Relaxed structures: In0.125Ga0.875As0.125Sb0.875/In0.125Al0.4375Ga0.4375Sb on GaSb(001)

Each layer is strained to the substrate's lattice, and an alloy is one quasirandom cell.

A superlattice of the two layers (Al12As3Ga30In6Sb45), relaxed in r2SCAN:
96
Lattice="8.6394 0 0 0 8.6394 0 0 0 37.0727" pbc="T T T"
Ga 8.638 4.322 0.722
In 0.093 0 0.809
Ga 4.228 0.001 0.838
Ga 4.318 4.317 0.785
As 2.244 0.015 2.34
Sb 2.143 4.308 2.271
Sb 6.495 4.322 2.286
Sb 6.402 -0.001 2.353
Ga 2.179 6.565 3.702
Ga 2.169 2.079 3.766
Ga 6.486 2.173 3.843
Ga 6.472 6.467 3.831
Sb 4.308 2.158 5.328
Sb 0.046 6.502 5.274
Sb 4.281 6.483 5.29
Sb 0.022 2.14 5.36
Ga 4.281 4.337 6.812
Ga 0.042 4.366 6.842
Ga 4.298 8.624 6.835
Ga 0.021 8.594 6.876
Sb 6.45 4.427 8.308
Sb 6.459 8.532 8.335
Sb 2.191 4.343 8.399
Sb 2.177 8.624 8.419
Ga 2.181 2.176 9.897
In 6.464 2.16 9.915
Ga 2.257 6.471 9.976
Ga 6.351 6.482 9.986
Sb 8.637 6.418 11.388
Sb 4.217 2.138 11.539
Sb 0.104 2.231 11.484
As 4.287 6.504 11.451
Ga 4.291 4.441 12.868
Ga 0.019 4.355 13.004
Ga 4.215 8.525 12.99
In 0.11 8.611 13.094
Sb 6.428 4.344 14.436
Sb 2.207 4.365 14.48
Sb 6.365 8.616 14.547
As 2.287 8.596 14.578
Ga 2.237 2.086 15.917
Ga 6.404 2.188 15.989
Ga 6.44 6.451 16.034
Ga 2.212 6.553 15.996
Sb 0.018 2.22 17.39
Sb 0.013 6.423 17.458
Sb 4.3 2.156 17.588
Sb 4.317 6.48 17.601
Al 0.026 4.307 19.045
In 8.628 0.019 19.092
Al 4.302 4.319 19.139
Ga 4.325 8.636 19.123
Sb 6.507 4.31 20.636
Sb 6.395 0.008 20.744
Sb 2.141 4.327 20.67
Sb 2.239 8.625 20.722
Al 2.172 2.166 22.215
Al 6.473 2.183 22.249
Ga 2.175 6.466 22.244
Al 6.481 6.456 22.232
Sb 0.025 2.152 23.762
Sb 4.301 2.175 23.781
Sb 0.016 6.483 23.78
Sb 4.319 6.462 23.793
Ga 0.03 0.008 25.313
Ga 4.3 0.008 25.309
Al 0.03 4.307 25.322
Ga 4.297 4.31 25.321
Sb 6.484 0.074 26.795
Sb 6.465 4.239 26.798
Sb 2.185 4.321 26.896
Sb 2.165 8.638 26.895
Ga 2.182 2.165 28.436
Al 6.46 2.159 28.423
Ga 2.184 6.474 28.439
In 6.464 6.477 28.434
Sb 0.004 2.242 29.936
Sb 4.314 2.139 30.013
Sb 0.092 6.397 30.022
Sb 4.235 6.497 30.09
In 0.014 0.022 31.613
Ga 4.282 0.014 31.611
Al 0.013 4.298 31.615
Al 4.307 4.302 31.574
Sb 6.454 4.317 33.147
Sb 2.185 4.301 33.154
Sb 6.377 8.638 33.213
Sb 2.242 0.011 33.269
Al 6.429 2.168 34.737
Ga 2.197 6.441 34.717
Al 6.435 6.467 34.737
Al 2.197 2.195 34.762
Sb 8.633 2.227 36.214
Sb 0.016 6.416 36.202
Sb 4.293 6.478 36.339
Sb 4.311 2.157 36.354
